Relaxed point defects in YAl2N3 (Cmc21)

Each is one defect in a periodic cell, named by the atoms that it adds and removes. Nearby atoms may have rearranged, and its site needn't be the most stable one. Unless it was free, the lattice is the bulk crystal's, which may come from another functional.

One interstitial Cu atom (Al24CuN36Y12, charge -1), loosely relaxed in r2SCAN:
73
Lattice="10.1261 0 0 0 0 10.2523 5.0631 -8.6059 5.1262" pbc="T T T"
N 2.988 -0.813 0.57
N 7.133 -0.83 0.575
Al 8.375 -3.864 2.449
Al 11.839 -3.868 2.417
Al 3.209 -0.946 2.423
Al 6.911 -0.936 2.412
Y 10.088 -1.071 2.54
Y 5.048 -3.837 2.688
N 5.064 -1.443 2.671
N 3.091 -4.933 3.084
N 6.999 -4.916 3.134
N 1.908 -2.116 3.082
N 8.154 -2.118 3.145
Al 3.235 -4.904 4.919
Al 1.645 -1.956 4.921
Al 8.301 -7.704 5.001
Al 11.955 -7.725 5.006
Al 6.813 -4.759 5.008
Al 8.412 -1.963 5.008
Y 5.087 -7.496 5.12
Y 5.236 -1.356 5.073
Y 10.051 -4.832 5.167
N 5.021 -4.065 5.2
N 10.125 -1.179 5.241
N 10.13 -7.162 5.276
N 13.227 -6.555 5.698
N 7.051 -6.497 5.693
N 11.959 -3.754 5.656
N 8.18 -3.685 5.71
N 3.027 -0.886 5.699
N 7.237 -0.746 5.768
Cu 3.572 -2.887 6
Al 6.822 -6.649 7.561
Al 13.462 -6.641 7.561
Al 8.389 -3.872 7.587
Al 11.84 -3.891 7.6
Al 3.26 -0.947 7.61
Al 6.924 -0.924 7.614
Y 10.129 -7.06 7.739
Y 10.118 -1.079 7.69
N 5.074 -7.373 7.818
N 10.118 -4.657 7.876
Y 5.121 -3.834 7.876
N 5.097 -1.38 7.954
N 1.928 -2.121 8.24
N 8.06 -7.847 8.28
N 12.213 -7.832 8.272
N 3.136 -4.917 8.259
N 7.043 -4.947 8.289
N 8.188 -2.132 8.263
Al 8.299 -7.725 10.129
Al 12.021 -7.658 10.129
Al 3.301 -4.748 10.138
Al 1.715 -1.976 10.117
Al 8.403 -1.983 10.12
Y 5.073 -7.471 10.249
Al 6.848 -4.78 10.162
Y 10.106 -4.838 10.319
N 10.15 -7.23 10.375
N 5.078 -4.034 10.414
Y 5.061 -1.624 10.35
N 10.123 -1.195 10.384
N 7.064 -6.53 10.827
N 13.246 -6.479 10.814
N 8.221 -3.705 10.829
N 12.019 -3.712 10.795
Al 13.455 -6.655 12.67
Al 6.814 -6.643 12.692
N 5.07 -7.371 12.939
Y 10.139 -7.079 12.884
N 10.111 -4.647 12.985
N 8.058 -7.826 13.398
N 12.217 -7.809 13.415

One interstitial Cu atom (Al24CuN36Y12, atomic moments summing to 0.7 μB), loosely relaxed in r2SCAN:
73
Lattice="10.1261 0 0 0 0 10.2523 5.0631 -8.6059 5.1262" pbc="T T T"
N 2.976 -0.746 0.587
N 7.123 -0.749 0.584
Al 8.329 -3.843 2.431
Al 11.9 -3.843 2.431
Al 3.236 -0.899 2.447
Al 6.865 -0.899 2.445
Y 5.051 -3.806 2.597
Y 10.114 -1.185 2.58
N 10.113 -4.546 2.721
N 5.05 -1.469 2.677
N 3.136 -4.934 3.098
N 6.966 -4.933 3.097
N 1.992 -2.109 3.134
N 8.109 -2.108 3.133
Al 3.259 -4.715 4.934
Al 6.842 -4.714 4.933
Y 5.048 -7.81 4.971
Al 8.271 -7.625 5.024
Al 11.956 -7.626 5.026
Al 1.769 -1.954 4.99
Al 8.332 -1.953 4.988
Y 10.113 -4.649 5.146
N 5.05 -3.871 5.18
Y 5.049 -1.598 5.189
N 10.114 -1.319 5.247
N 10.114 -7.001 5.312
N 6.886 -6.506 5.687
N 13.339 -6.504 5.691
N 8.162 -3.683 5.695
N 12.065 -3.684 5.695
N 2.995 -0.754 5.712
N 7.104 -0.756 5.71
Cu 5.054 -5.576 6.174
Al 6.776 -6.682 7.615
Al 13.451 -6.682 7.617
Al 8.301 -3.856 7.57
Al 11.928 -3.854 7.57
Y 10.114 -1.296 7.613
Al 3.232 -0.873 7.576
Al 6.871 -0.874 7.575
Y 10.112 -6.889 7.749
N 10.115 -4.504 7.842
N 5.051 -1.35 7.835
N 5.049 -7.494 7.905
Y 5.053 -3.692 7.968
N 8.113 -7.783 8.271
N 12.114 -7.783 8.272
N 3.129 -4.937 8.287
N 6.975 -4.939 8.288
N 2.013 -2.111 8.259
N 8.09 -2.112 8.257
Al 8.298 -7.636 10.135
Al 11.93 -7.636 10.136
Al 1.78 -1.99 10.121
Al 8.322 -1.991 10.119
Al 3.308 -4.783 10.158
Al 6.794 -4.784 10.159
Y 5.051 -7.598 10.295
Y 10.113 -4.646 10.285
Y 5.049 -1.557 10.325
N 10.114 -7.003 10.416
N 5.051 -3.964 10.423
N 10.114 -1.416 10.39
N 6.97 -6.521 10.817
N 13.258 -6.52 10.82
N 8.142 -3.698 10.831
N 12.087 -3.698 10.83
Al 6.778 -6.674 12.676
Al 13.45 -6.675 12.679
N 5.052 -7.531 12.911
Y 10.114 -6.941 12.865
N 8.078 -7.763 13.422
N 12.152 -7.765 13.425

One interstitial Cu atom (Al24CuN36Y12, charge +2, atomic moments summing to 0.9 μB), loosely relaxed in r2SCAN:
73
Lattice="10.1261 0 0 0 0 10.2523 5.0631 -8.6059 5.1262" pbc="T T T"
N 7.015 -0.818 0.549
N 3.138 -0.769 0.587
Al 8.336 -3.805 2.339
Al 11.931 -3.837 2.359
Al 3.26 -1.026 2.45
Al 6.849 -0.972 2.423
Y 5.099 -4.021 2.556
Y 10.147 -1.091 2.578
N 5.064 -1.672 2.722
N 3.094 -4.961 3.099
N 7.097 -4.94 3.145
N 8.191 -2.098 3.121
N 1.945 -2.157 3.153
Y 9.952 -4.4 4.816
Al 3.316 -4.749 4.933
Al 11.897 -7.729 4.951
Al 8.377 -7.636 5.009
Al 6.836 -4.802 4.998
Al 1.766 -1.931 5.015
Al 8.321 -1.884 5
Y 5.044 -7.461 5.145
Y 5.067 -1.785 5.14
N 10.186 -6.83 5.275
N 5.061 -4.123 5.256
N 10.121 -1.23 5.274
N 7.029 -6.545 5.692
N 13.138 -6.494 5.722
N 12.062 -3.715 5.712
N 8.099 -3.628 5.703
N 3.095 -0.85 5.735
N 7.012 -0.788 5.697
Cu 11.505 -5.622 6.392
Al 8.395 -3.852 7.533
Al 6.828 -6.722 7.56
Al 13.43 -6.71 7.636
Al 11.96 -3.696 7.646
Al 6.865 -0.997 7.562
Al 3.326 -0.948 7.592
Y 5.139 -4.024 7.688
Y 10.125 -1.047 7.705
N 5.047 -7.364 7.831
N 10.224 -4.623 7.776
Y 9.966 -7.023 7.887
N 5.088 -1.701 7.851
N 3.122 -4.925 8.23
N 8.219 -2.113 8.237
N 8.012 -7.94 8.329
N 12.081 -7.838 8.25
N 7.115 -5.007 8.256
N 1.958 -2 8.285
Al 11.909 -7.679 10.115
Al 3.309 -4.795 10.109
Al 6.876 -4.825 10.112
Al 1.783 -1.867 10.145
Al 8.368 -1.919 10.104
Al 8.292 -7.724 10.182
Y 5.087 -7.477 10.265
N 10.096 -7.002 10.346
Y 10.147 -4.635 10.257
Y 5.058 -1.83 10.259
N 5.093 -4.144 10.386
N 10.13 -1.165 10.424
N 13.209 -6.531 10.801
N 8.169 -3.657 10.76
N 12.13 -3.631 10.763
N 7.044 -6.539 10.856
Al 6.887 -6.68 12.717
Al 13.428 -6.695 12.669
Y 10.18 -6.872 12.768
N 10.133 -4.548 12.783
N 5.089 -7.343 12.985
N 12.138 -7.857 13.37
N 8.239 -7.802 13.394

One interstitial S atom (Al24N36SY12, charge -2), loosely relaxed in r2SCAN:
73
Lattice="10.1261 0 0 0 0 10.2523 5.0631 -8.6059 5.1262" pbc="T T T"
N 2.882 -0.855 0.742
N 7.21 -0.841 0.704
Al 8.321 -3.764 2.401
Al 11.984 -3.774 2.397
Y 10.151 -1.102 2.444
Al 3.29 -0.936 2.531
Al 6.862 -0.928 2.511
Y 5.097 -4.019 2.578
N 5.074 -1.701 2.755
N 3.104 -4.928 3.138
N 7.092 -4.936 3.142
N 1.927 -2.072 3.24
N 8.223 -2.057 3.22
Y 10.193 -3.686 4.783
Al 8.306 -7.868 4.986
Al 11.951 -7.805 5
Al 3.298 -4.825 5.03
Al 6.94 -4.812 5.031
Y 5.158 -7.471 5.098
Al 1.926 -1.759 5.091
Al 8.262 -1.791 5.073
Y 5.055 -1.872 5.219
N 5.129 -4.199 5.273
N 10.156 -1.232 5.38
S 10.577 -5.918 5.461
N 7.141 -6.562 5.706
N 13.367 -6.613 5.669
N 8.121 -3.542 5.734
N 3.21 -0.666 5.714
N 6.95 -0.713 5.689
N 2.22 -3.464 5.763
Al 13.438 -6.714 7.534
Al 6.905 -6.698 7.562
Al 8.389 -3.763 7.581
Al 11.939 -3.768 7.574
Al 3.362 -0.912 7.582
Al 6.797 -0.912 7.566
N 5.081 -1.738 7.72
Y 5.088 -3.998 7.757
Y 10.149 -1.133 7.792
N 5.115 -7.421 7.862
Y 10.136 -6.633 7.868
N 10.156 -4.243 8.073
N 3.086 -4.984 8.233
N 7.102 -4.961 8.241
N 8.228 -7.789 8.303
N 12.076 -7.778 8.277
N 2.052 -2.035 8.275
N 8.114 -2.03 8.252
Al 3.32 -4.823 10.095
Al 6.848 -4.8 10.098
Al 1.783 -1.976 10.111
Al 8.351 -1.952 10.103
Al 8.429 -7.57 10.169
Al 11.871 -7.59 10.156
Y 5.088 -7.494 10.276
N 10.132 -1.278 10.333
N 10.153 -6.817 10.39
Y 10.142 -4.555 10.387
N 5.082 -4.18 10.359
Y 5.063 -1.67 10.384
N 7.038 -6.513 10.808
N 13.258 -6.537 10.814
N 8.104 -3.651 10.821
N 12.186 -3.673 10.817
Al 6.851 -6.66 12.665
Al 13.436 -6.67 12.682
N 10.148 -4.324 12.823
N 5.084 -7.348 12.949
Y 10.138 -6.781 13.176
N 8.07 -7.81 13.362
N 12.18 -7.809 13.36
N 10.091 -8.206 15.041

One interstitial S atom (Al24N36SY12), loosely relaxed in r2SCAN:
73
Lattice="10.1261 0 0 0 0 10.2523 5.0631 -8.6059 5.1262" pbc="T T T"
N 3.108 -0.803 0.601
N 7.047 -0.804 0.599
Al 8.409 -3.885 2.4
Al 11.875 -3.882 2.398
Al 3.161 -1.066 2.454
Al 7 -1.069 2.452
Y 5.078 -3.935 2.572
Y 10.141 -1.002 2.554
N 5.081 -1.566 2.729
N 3.129 -4.921 3.116
N 7.027 -4.922 3.118
N 1.875 -2.166 3.121
N 8.284 -2.17 3.121
Al 8.31 -7.696 4.926
Al 11.975 -7.696 4.925
Al 3.284 -4.762 4.99
Al 6.873 -4.763 4.993
Y 10.141 -4.796 5.041
Al 1.727 -1.944 4.988
Al 8.432 -1.946 4.988
Y 5.079 -7.426 5.103
N 10.143 -7.176 5.105
Y 5.079 -1.672 5.18
N 5.079 -4.042 5.275
N 10.142 -1.156 5.275
N 7.077 -6.509 5.664
N 13.206 -6.507 5.664
N 8.242 -3.674 5.693
N 12.04 -3.673 5.691
N 3.046 -0.83 5.661
N 7.111 -0.832 5.659
Y 10.141 -7.726 7.422
Al 6.892 -6.644 7.541
Al 13.394 -6.645 7.541
Al 3.285 -0.898 7.508
Al 6.874 -0.897 7.506
S 10.145 -5.346 7.619
Al 8.277 -3.664 7.568
Al 12.007 -3.664 7.567
Y 5.08 -3.967 7.672
Y 10.143 -1.117 7.707
N 5.08 -7.279 7.8
N 5.08 -1.569 7.766
N 3.113 -4.889 8.238
N 7.047 -4.889 8.242
N 10.14 -3.733 8.163
N 8.038 -7.932 8.262
N 12.247 -7.934 8.262
N 2.068 -1.986 8.292
N 8.091 -1.985 8.289
Al 8.338 -7.704 10.096
Al 11.948 -7.706 10.097
Al 3.293 -4.757 10.107
Al 6.865 -4.757 10.11
Al 1.765 -1.926 10.132
Al 8.392 -1.926 10.13
Y 5.079 -7.462 10.238
Y 5.077 -1.708 10.157
Y 10.14 -4.814 10.28
N 5.078 -4.024 10.397
N 10.141 -1.14 10.4
N 10.143 -7.224 10.465
N 7.068 -6.496 10.783
N 13.216 -6.496 10.783
N 8.224 -3.674 10.8
N 12.06 -3.676 10.798
Al 6.837 -6.654 12.646
Al 13.447 -6.654 12.647
Y 10.142 -6.995 12.804
N 5.079 -7.36 12.919
N 10.143 -4.69 12.891
N 8.107 -7.804 13.341
N 12.177 -7.804 13.34

One interstitial S atom (Al24N36SY12, charge +2), loosely relaxed in r2SCAN:
73
Lattice="10.1261 0 0 0 0 10.2523 5.0631 -8.6059 5.1262" pbc="T T T"
N 7.04 -0.829 0.551
N 3.002 -0.748 0.566
Al 11.9 -3.847 2.424
Al 3.224 -0.917 2.392
Al 6.858 -0.939 2.385
Al 8.289 -3.843 2.464
Y 10.079 -1.258 2.538
Y 5.02 -3.862 2.591
N 5.039 -1.554 2.617
N 10.106 -4.477 2.764
N 3.09 -5.005 3.086
N 1.99 -2.109 3.122
N 6.925 -4.932 3.154
N 8.077 -2.105 3.151
Y 5.059 -0.934 4.829
Al 3.229 -5.191 4.872
Al 1.785 -1.829 4.941
Al 11.881 -7.732 4.979
Al 8.315 -7.631 4.999
Al 6.834 -4.881 5.016
Al 8.275 -1.964 5.01
Y 5.09 -7.657 5.172
Y 10.124 -4.496 5.165
N 10.119 -6.903 5.26
N 10.119 -1.463 5.292
N 4.941 -4.488 5.398
N 6.992 -6.566 5.736
N 8.098 -3.716 5.692
N 2.333 -3.64 5.69
S 3.991 -3.114 5.66
N 7.096 -0.722 5.726
N 13.194 -6.713 5.755
N 2.959 -0.657 5.753
Y 10.129 -6.813 7.632
Al 6.815 -6.727 7.601
Al 13.458 -6.744 7.617
Al 8.334 -3.854 7.56
Al 3.292 -0.879 7.61
Al 6.83 -0.92 7.585
N 10.2 -4.461 7.738
Al 12.012 -3.842 7.657
Y 10.123 -1.236 7.723
N 5.072 -7.546 7.882
Y 5.15 -3.839 7.884
N 5.07 -1.445 7.993
N 8.101 -2.138 8.248
N 8.197 -7.824 8.318
N 12.048 -7.828 8.303
N 3.194 -4.982 8.27
N 7.067 -4.999 8.306
N 2.033 -2.106 8.265
Al 3.349 -4.789 10.142
Al 1.782 -1.966 10.123
Al 8.31 -1.988 10.108
Al 12.016 -7.558 10.163
Al 8.245 -7.513 10.175
Al 6.812 -4.776 10.172
Y 5.089 -7.66 10.282
Y 10.113 -4.631 10.285
Y 5.014 -1.67 10.302
N 10.129 -7.008 10.441
N 5.074 -3.986 10.413
N 10.109 -1.355 10.374
N 13.355 -6.52 10.814
N 12.102 -3.707 10.817
N 6.916 -6.487 10.863
N 8.163 -3.699 10.852
Al 13.466 -6.753 12.67
Al 6.766 -6.687 12.726
Y 10.128 -6.844 12.907
N 5.057 -7.515 13.007
N 8.127 -7.75 13.404
N 12.117 -7.794 13.384

One interstitial S atom (Al24N36SY12, charge +4), loosely relaxed in r2SCAN:
73
Lattice="10.1261 0 0 0 0 10.2523 5.0631 -8.6059 5.1262" pbc="T T T"
N 3.091 -0.79 0.606
N 7.093 -0.635 0.556
Al 11.846 -3.791 2.269
Al 3.301 -0.929 2.449
Al 6.865 -0.84 2.416
Al 8.382 -3.789 2.473
Y 5.49 -3.74 2.468
Y 10.108 -1.157 2.613
N 5.102 -1.525 2.681
N 2.007 -2.157 3.092
N 7.205 -5.01 3.212
N 8.097 -2.075 3.157
Al 3.535 -4.647 4.41
Al 11.844 -7.612 4.884
Al 8.265 -7.671 5.005
Al 6.837 -4.826 5.021
Y 9.996 -4.607 5.048
N 5.119 -3.972 5.047
Al 1.798 -2.015 4.969
Al 8.329 -1.974 5.033
Y 5.081 -1.638 5.092
Y 4.972 -7.535 5.191
N 10.064 -6.951 5.186
N 10.161 -1.455 5.289
N 13.151 -6.241 5.395
N 12.256 -3.901 5.427
N 6.907 -6.577 5.722
N 3.004 -0.82 5.685
N 7.088 -0.793 5.708
N 8.124 -3.698 5.776
S 12.317 -5.251 6.368
Al 6.863 -0.923 7.549
Al 6.796 -6.689 7.607
Y 5.078 -3.872 7.639
Al 8.316 -3.802 7.644
Al 3.256 -0.966 7.55
Y 10.103 -6.817 7.661
Y 10.13 -1.244 7.729
N 2.988 -4.979 7.771
N 5.068 -1.588 7.787
N 5.049 -7.431 7.986
N 10.075 -4.462 8.119
N 8.13 -7.805 8.283
N 12.038 -7.752 8.286
N 6.959 -4.93 8.252
N 2.007 -2.087 8.323
N 8.118 -2.062 8.308
Al 13.531 -6.744 8.434
Al 11.785 -3.836 8.557
Al 8.365 -7.683 10.135
Al 6.751 -4.766 10.094
Al 11.857 -7.71 10.162
Al 8.319 -1.885 10.162
Al 1.755 -1.829 10.177
Y 5.072 -1.62 10.206
N 5.024 -3.967 10.328
Y 5.348 -7.732 10.384
Y 9.805 -4.793 10.41
N 10.126 -7.068 10.486
N 13.403 -6.598 10.484
N 11.97 -3.776 10.535
N 10.116 -1.215 10.47
Al 3.432 -4.755 10.776
N 7.129 -6.458 10.854
N 7.956 -3.583 10.913
Al 13.513 -6.788 12.516
Al 6.87 -6.693 12.732
N 3.309 -4.867 12.8
N 5.09 -7.474 12.905
Y 10.046 -6.918 12.871
N 10.151 -4.504 12.897
N 12.128 -7.737 13.289
N 8.103 -7.883 13.408

One interstitial S atom (Al24N36SY12, charge -1, atomic moments summing to 0.8 μB), loosely relaxed in r2SCAN:
73
Lattice="10.1261 0 0 0 0 10.2523 5.0631 -8.6059 5.1262" pbc="T T T"
N 2.951 -0.853 0.679
N 7.212 -0.838 0.672
Al 8.313 -3.781 2.394
Al 11.995 -3.789 2.394
Y 10.155 -1.133 2.477
Al 3.303 -0.93 2.496
Al 6.874 -0.924 2.492
Y 5.095 -3.984 2.561
N 5.089 -1.669 2.737
N 3.126 -4.935 3.14
N 7.068 -4.939 3.142
N 1.969 -2.08 3.212
N 8.204 -2.073 3.21
Y 10.155 -3.734 4.782
N 10.125 -7.998 4.997
Al 8.273 -7.813 4.998
Al 12.033 -7.783 5.005
Al 3.308 -4.803 5.028
Al 6.902 -4.797 5.028
Y 5.125 -7.526 5.116
Al 1.922 -1.803 5.068
Al 8.266 -1.803 5.065
Y 5.087 -1.807 5.174
N 5.107 -4.12 5.282
S 10.366 -6.032 5.421
N 10.156 -1.273 5.351
N 7.068 -6.558 5.699
N 13.342 -6.58 5.682
N 2.124 -3.535 5.741
N 8.099 -3.547 5.738
N 3.197 -0.696 5.715
N 6.984 -0.702 5.71
Al 6.876 -6.699 7.566
Al 13.453 -6.703 7.553
Al 8.381 -3.785 7.58
Al 11.934 -3.791 7.575
Al 3.344 -0.908 7.577
Al 6.835 -0.903 7.576
Y 5.092 -3.944 7.729
N 5.091 -1.642 7.817
Y 10.155 -1.163 7.773
N 5.103 -7.448 7.861
Y 10.144 -6.681 7.892
N 10.155 -4.293 8.055
N 3.123 -4.966 8.237
N 7.067 -4.96 8.242
N 8.213 -7.791 8.296
N 12.096 -7.781 8.285
N 2.055 -2.052 8.261
N 8.126 -2.047 8.257
Al 3.343 -4.801 10.101
Al 6.836 -4.794 10.103
Al 1.803 -1.983 10.107
Al 8.369 -1.968 10.106
Al 8.405 -7.584 10.168
Al 11.905 -7.585 10.162
Y 5.093 -7.541 10.276
Y 5.093 -1.639 10.339
N 10.155 -6.849 10.427
Y 10.149 -4.553 10.38
N 5.089 -4.083 10.375
N 10.151 -1.307 10.352
N 7.022 -6.517 10.815
N 13.289 -6.524 10.819
N 8.111 -3.663 10.817
N 12.187 -3.677 10.815
Al 6.847 -6.671 12.68
Al 13.462 -6.674 12.689
N 10.151 -4.346 12.819
N 5.092 -7.397 12.967
Y 10.153 -6.769 13.067
N 8.121 -7.797 13.377
N 12.175 -7.794 13.38

One interstitial S atom (Al24N36SY12, charge +1, atomic moments summing to 0.7 μB), loosely relaxed in r2SCAN:
73
Lattice="10.1261 0 0 0 0 10.2523 5.0631 -8.6059 5.1262" pbc="T T T"
N 3.12 -0.801 0.6
N 7.037 -0.803 0.599
Al 8.404 -3.874 2.403
Al 11.878 -3.874 2.4
Al 3.162 -1.075 2.452
Al 6.995 -1.075 2.451
Y 10.141 -0.993 2.545
Y 5.079 -3.945 2.558
N 5.079 -1.565 2.73
N 3.121 -4.925 3.115
N 7.036 -4.924 3.117
N 1.867 -2.158 3.121
N 8.29 -2.158 3.123
Al 8.31 -7.696 4.927
Al 11.973 -7.697 4.929
Al 3.28 -4.769 4.985
Al 6.878 -4.771 4.986
Y 10.145 -4.795 5.017
Al 1.722 -1.935 4.987
Al 8.436 -1.936 4.988
Y 5.078 -7.41 5.103
N 10.142 -7.15 5.114
Y 5.079 -1.7 5.176
N 5.079 -4.07 5.272
N 10.142 -1.145 5.279
N 7.083 -6.512 5.667
N 13.198 -6.508 5.666
N 8.252 -3.677 5.684
N 12.035 -3.673 5.683
N 3.054 -0.835 5.658
N 7.104 -0.837 5.655
Y 10.14 -7.736 7.394
Al 6.89 -6.657 7.537
Al 13.392 -6.656 7.537
Al 8.233 -3.648 7.541
Al 12.05 -3.645 7.54
Al 3.294 -0.907 7.501
Al 6.866 -0.909 7.498
S 10.156 -5.282 7.677
Y 5.078 -4.007 7.666
Y 10.144 -1.086 7.703
N 5.078 -7.264 7.803
N 5.081 -1.602 7.769
N 3.086 -4.901 8.234
N 7.071 -4.903 8.234
N 10.14 -3.717 8.187
N 8.063 -7.92 8.258
N 12.219 -7.919 8.257
N 2.059 -1.988 8.294
N 8.103 -1.989 8.292
Al 8.349 -7.704 10.104
Al 11.934 -7.704 10.103
Al 3.282 -4.764 10.108
Al 6.875 -4.764 10.108
Al 1.762 -1.918 10.14
Al 8.397 -1.917 10.139
Y 5.079 -7.443 10.245
Y 5.079 -1.742 10.164
Y 10.139 -4.812 10.345
N 5.078 -4.058 10.372
N 10.142 -1.126 10.396
N 10.142 -7.212 10.484
N 7.08 -6.498 10.783
N 13.204 -6.499 10.783
N 8.218 -3.665 10.8
N 12.063 -3.668 10.798
Al 6.845 -6.653 12.644
Al 13.44 -6.654 12.645
Y 10.143 -7.009 12.81
N 5.08 -7.341 12.916
N 10.142 -4.687 12.89
N 8.106 -7.819 13.342
N 12.181 -7.823 13.345

One interstitial S atom (Al24N36SY12, charge +3, atomic moments summing to 0.7 μB), loosely relaxed in r2SCAN:
73
Lattice="10.1261 0 0 0 0 10.2523 5.0631 -8.6059 5.1262" pbc="T T T"
N 7.017 -0.824 0.536
N 2.999 -0.737 0.56
Al 11.906 -3.843 2.429
Al 3.225 -0.926 2.382
Al 6.852 -0.943 2.369
Y 5.015 -3.894 2.533
Al 8.279 -3.835 2.473
Y 10.08 -1.284 2.546
N 5.034 -1.595 2.577
N 10.104 -4.445 2.766
N 3.079 -5.018 3.105
N 2.003 -2.113 3.135
N 6.911 -4.939 3.158
N 8.066 -2.1 3.153
Y 5.066 -0.876 4.763
Al 3.231 -5.193 4.889
Al 1.795 -1.801 4.945
Al 11.865 -7.72 4.982
Al 8.318 -7.615 5.006
Al 6.853 -4.888 5.013
Al 8.264 -1.962 5.006
Y 5.089 -7.685 5.178
Y 10.131 -4.449 5.17
N 10.115 -6.867 5.262
N 10.123 -1.483 5.295
N 4.938 -4.427 5.38
S 4.047 -3.083 5.65
N 6.977 -6.566 5.744
N 8.096 -3.717 5.693
N 2.435 -3.586 5.709
N 7.085 -0.716 5.715
N 2.984 -0.648 5.745
N 13.201 -6.718 5.759
Al 6.826 -6.758 7.61
Y 10.127 -6.773 7.631
Al 13.449 -6.765 7.623
Al 8.34 -3.856 7.559
Al 3.266 -0.865 7.599
Al 6.828 -0.932 7.557
N 10.216 -4.422 7.723
Al 12.025 -3.829 7.685
Y 10.108 -1.267 7.728
N 5.072 -7.557 7.89
Y 5.183 -3.912 7.937
N 5.043 -1.527 7.922
N 8.223 -7.84 8.323
N 12.019 -7.835 8.306
N 3.193 -4.997 8.269
N 7.104 -5.03 8.32
N 8.072 -2.15 8.252
N 2.031 -2.092 8.27
Al 3.342 -4.801 10.142
Al 1.782 -1.961 10.126
Al 8.29 -1.99 10.111
Al 8.253 -7.496 10.18
Al 12.006 -7.538 10.17
Al 6.831 -4.797 10.186
Y 5.08 -7.672 10.294
Y 10.112 -4.59 10.293
Y 4.999 -1.676 10.297
N 10.128 -6.967 10.441
N 5.081 -4 10.381
N 10.099 -1.381 10.376
N 13.355 -6.521 10.829
N 12.123 -3.699 10.824
N 6.906 -6.501 10.878
N 8.147 -3.697 10.866
Al 13.453 -6.773 12.686
Al 6.756 -6.704 12.739
Y 10.12 -6.798 12.902
N 5.046 -7.538 13.021
N 12.076 -7.812 13.382
N 8.143 -7.748 13.407

One interstitial P atom (Al24N36PY12, charge -1), loosely relaxed in r2SCAN:
73
Lattice="10.1261 0 0 0 0 10.2523 5.0631 -8.6059 5.1262" pbc="T T T"
N 3.072 -0.803 0.595
N 7.084 -0.804 0.593
Al 8.398 -3.897 2.409
Al 11.886 -3.896 2.407
Al 3.164 -1.039 2.443
Al 6.995 -1.041 2.442
Y 10.141 -1.036 2.537
Y 5.08 -3.884 2.577
N 5.079 -1.527 2.713
N 3.158 -4.923 3.109
N 7 -4.925 3.109
N 1.897 -2.173 3.111
N 8.261 -2.174 3.111
Al 8.295 -7.697 4.932
Al 11.987 -7.696 4.935
Al 3.306 -4.757 4.985
Al 6.851 -4.758 4.986
Al 1.73 -1.961 4.978
Al 8.425 -1.963 4.978
Y 5.08 -7.485 5.084
N 10.141 -7.232 5.1
Y 10.142 -4.818 5.108
Y 5.077 -1.599 5.163
N 5.079 -3.991 5.27
N 10.14 -1.198 5.261
N 7.05 -6.508 5.653
N 13.234 -6.508 5.654
N 8.22 -3.68 5.681
N 12.063 -3.679 5.679
N 3.017 -0.819 5.661
N 7.136 -0.822 5.66
Y 10.145 -7.628 7.474
Al 6.873 -6.642 7.537
Al 13.415 -6.643 7.538
Al 3.275 -0.879 7.504
Al 6.883 -0.878 7.503
Al 8.271 -3.707 7.563
Al 12.014 -3.708 7.561
P 10.146 -5.291 7.713
Y 5.079 -3.868 7.667
Y 10.144 -1.217 7.717
N 5.081 -7.337 7.788
N 5.079 -1.482 7.752
N 3.184 -4.885 8.231
N 6.977 -4.885 8.234
N 10.14 -3.64 8.159
N 8.013 -7.93 8.269
N 12.275 -7.931 8.27
N 2.121 -2.021 8.289
N 8.038 -2.019 8.285
Al 8.321 -7.696 10.096
Al 11.963 -7.697 10.097
Al 3.322 -4.75 10.102
Al 6.837 -4.749 10.105
Al 1.773 -1.959 10.118
Al 8.384 -1.96 10.116
Y 5.079 -7.515 10.227
Y 5.078 -1.638 10.16
Y 10.14 -4.822 10.297
N 5.078 -3.966 10.42
N 10.142 -1.19 10.382
N 10.142 -7.298 10.5
N 7.041 -6.494 10.776
N 13.241 -6.494 10.778
N 8.214 -3.697 10.805
N 12.071 -3.697 10.802
Al 6.814 -6.657 12.642
Al 13.467 -6.657 12.645
Y 10.14 -7.004 12.826
N 5.077 -7.402 12.912
N 10.142 -4.695 12.901
N 8.089 -7.79 13.344
N 12.192 -7.791 13.347

One interstitial P atom (Al24N36PY12, charge +1), loosely relaxed in r2SCAN:
73
Lattice="10.1261 0 0 0 0 10.2523 5.0631 -8.6059 5.1262" pbc="T T T"
N 3.006 -0.762 0.561
N 7.054 -0.839 0.552
Al 11.88 -3.847 2.417
Al 3.216 -0.907 2.388
Al 6.863 -0.929 2.384
Al 8.289 -3.843 2.462
Y 10.069 -1.241 2.528
N 5.042 -1.496 2.591
Y 4.993 -3.827 2.749
N 10.097 -4.492 2.76
N 3.057 -5.013 3.083
N 1.969 -2.1 3.098
N 6.935 -4.928 3.157
N 8.074 -2.104 3.153
Y 5.063 -0.926 4.821
Al 3.199 -5.199 4.883
Al 1.798 -1.861 4.939
Al 11.879 -7.752 4.974
Al 8.326 -7.656 4.986
Al 6.835 -4.904 5.027
Al 8.281 -1.969 5.015
Y 5.087 -7.593 5.178
Y 10.126 -4.51 5.155
N 10.125 -6.923 5.252
N 10.124 -1.449 5.287
N 4.957 -4.597 5.373
P 4.021 -3.147 5.57
N 7.032 -6.587 5.747
N 2.294 -3.663 5.671
N 8.099 -3.72 5.695
N 2.951 -0.655 5.748
N 7.104 -0.726 5.736
N 13.161 -6.723 5.773
Y 10.134 -6.844 7.618
Al 6.821 -6.711 7.606
Al 13.455 -6.733 7.626
Al 8.333 -3.855 7.56
Al 12.02 -3.842 7.618
Al 3.305 -0.901 7.601
Al 6.835 -0.919 7.595
N 10.195 -4.49 7.733
Y 10.134 -1.206 7.727
Y 5.135 -3.814 7.846
N 5.075 -7.531 7.883
N 5.08 -1.404 8.051
N 8.125 -2.132 8.245
N 8.192 -7.816 8.325
N 12.059 -7.827 8.315
N 3.191 -4.977 8.278
N 7.056 -4.985 8.312
N 2.024 -2.112 8.26
Al 1.775 -1.964 10.118
Al 8.328 -1.98 10.104
Al 12.017 -7.566 10.173
Al 8.245 -7.514 10.182
Al 3.357 -4.78 10.153
Al 6.794 -4.757 10.183
Y 5.097 -7.652 10.285
Y 10.111 -4.638 10.252
Y 5.021 -1.706 10.334
N 5.065 -3.988 10.445
N 10.114 -1.312 10.369
N 10.13 -7 10.451
N 13.354 -6.52 10.81
N 8.176 -3.694 10.846
N 12.085 -3.71 10.809
N 6.922 -6.476 10.859
Al 6.771 -6.672 12.722
Al 13.469 -6.743 12.664
Y 10.126 -6.859 12.921
N 5.061 -7.493 13.008
N 8.12 -7.759 13.391
N 12.132 -7.793 13.383
